Relaxed structures: Pnma YF3(010) on R3m GeTe(11-20)

3 cells of YF3(010) on 3 of GeTe(11-20), with [101] along [1-102]; the film is strained by −1.9% and −4.4% in the plane and +2.4% along its normal. The learned potential PET-MAD placed the film on the substrate, for up to three pairs of terminations. DFT then relaxed up to 6 Å on each side of the interface, with the rest of the substrate held and the rest of the film rigid, and the same atoms of each slab alone.

The strained slab of Pnma YF3(010) alone (108 F and 36 Y atoms), relaxed in r2SCAN+rVV10:
144
Lattice="4.6005 6.0019 0 -8.358 6.0019 0 0 0 33.6" pbc="T T F"
F 1.338 2.386 6.74
F -5.767 4.389 6.739
F 0.086 6.388 6.739
F -1.957 2.388 6.77
F -3.21 6.389 6.77
F -4.462 10.391 6.77
F -0.486 0.782 7.983
Y -0.294 3.125 8.039
F 1.544 4.521 8.044
Y -4.027 4.749 8.047
F -1.738 4.784 7.983
F -5.562 6.523 8.044
Y 1.826 6.749 8.047
Y -1.546 7.127 8.039
F 0.291 8.523 8.043
Y -5.279 8.75 8.047
F -2.991 8.785 7.982
Y -2.798 11.128 8.039
F 1.289 2.316 9.371
F -1.95 2.366 9.372
F -5.817 4.316 9.37
F 0.036 6.317 9.37
F -3.202 6.368 9.372
F -4.454 10.369 9.372
F -0.311 3.982 10.24
F -3.562 4.068 10.239
F -7.416 5.983 10.24
F 2.291 6.068 10.239
F -1.563 7.983 10.24
F -4.814 8.069 10.239
F -0.508 1.542 11.562
Y -1.97 3.181 11.555
F 2.009 3.902 11.551
Y 3.883 5.181 11.555
F -1.76 5.543 11.562
Y 0.477 5.673 11.551
F -5.096 5.903 11.551
Y -3.222 7.182 11.555
Y -6.629 7.673 11.551
F 0.757 7.904 11.55
F -3.013 9.544 11.562
Y -0.776 9.674 11.551
F -0.291 3.969 12.85
F -3.563 4.08 12.85
F -7.397 5.97 12.85
F 2.29 6.081 12.85
F -1.544 7.971 12.85
F -4.815 8.081 12.85
F 1.301 2.28 13.752
F -1.974 2.393 13.753
F -5.804 4.28 13.752
F 0.049 6.281 13.752
F -3.226 6.395 13.753
F -4.479 10.396 13.753
F -0.501 0.825 15.05
F 1.583 4.455 15.05
F -1.754 4.826 15.05
F -5.522 6.455 15.05
F 0.331 8.456 15.05
F -3.006 8.828 15.05
Y -0.293 3.187 15.05
Y -3.983 4.676 15.05
Y 1.87 6.676 15.05
Y -1.546 7.188 15.05
Y -5.235 8.677 15.05
Y -2.798 11.19 15.05
F -1.973 2.393 16.346
F -3.226 6.395 16.346
F -4.478 10.396 16.346
F 1.3 2.283 16.35
F -5.805 4.284 16.35
F 0.048 6.284 16.35
F -3.563 4.082 17.25
F 2.29 6.082 17.25
F -4.815 8.083 17.25
F -0.288 3.968 17.252
F -7.394 5.968 17.252
F -1.541 7.969 17.252
F -0.509 1.535 18.55
Y -1.97 3.175 18.548
F 2.008 3.908 18.548
Y 3.883 5.176 18.548
F -1.761 5.537 18.55
Y 0.468 5.688 18.549
F -5.098 5.908 18.548
Y -3.222 7.176 18.548
Y -6.638 7.688 18.549
F 0.755 7.909 18.548
F -3.014 9.538 18.55
Y -0.785 9.689 18.549
F -0.291 3.969 19.847
F -3.563 4.08 19.847
F -7.397 5.97 19.847
F 2.29 6.081 19.847
F -1.544 7.971 19.847
F -4.815 8.081 19.847
F 1.301 2.28 20.749
F -5.804 4.28 20.749
F 0.049 6.281 20.749
F -1.974 2.393 20.75
F -3.226 6.395 20.75
F -4.479 10.396 20.75
F -0.501 0.823 22.04
F -1.753 4.824 22.04
F -3.006 8.826 22.04
Y -0.293 3.186 22.054
F 1.584 4.455 22.05
Y -3.988 4.683 22.057
F -5.521 6.456 22.05
Y 1.865 6.683 22.057
Y -1.546 7.187 22.054
F 0.332 8.457 22.05
Y -5.241 8.684 22.057
Y -2.798 11.188 22.054
F 1.299 2.289 23.363
F -1.952 2.381 23.362
F -5.806 4.29 23.363
F 0.047 6.29 23.363
F -3.205 6.382 23.362
F -4.457 10.384 23.362
F -3.551 4.047 24.238
F -0.311 3.992 24.238
F -7.417 5.993 24.238
F 2.302 6.047 24.238
F -4.804 8.048 24.238
F -1.564 7.993 24.238
F -0.526 1.574 25.633
Y -1.972 3.232 25.574
F 2.045 3.843 25.57
Y 3.881 5.233 25.574
F -1.779 5.575 25.633
Y 0.506 5.618 25.565
F -5.06 5.844 25.57
Y -3.224 7.233 25.574
Y -6.6 7.619 25.565
F 0.793 7.845 25.57
F -3.031 9.576 25.633
Y -0.747 9.62 25.565
F -3.608 3.974 26.883
F -0.307 3.968 26.853
F -7.412 5.969 26.853
F 2.244 5.975 26.883
F -4.861 7.976 26.883
F -1.559 7.97 26.853
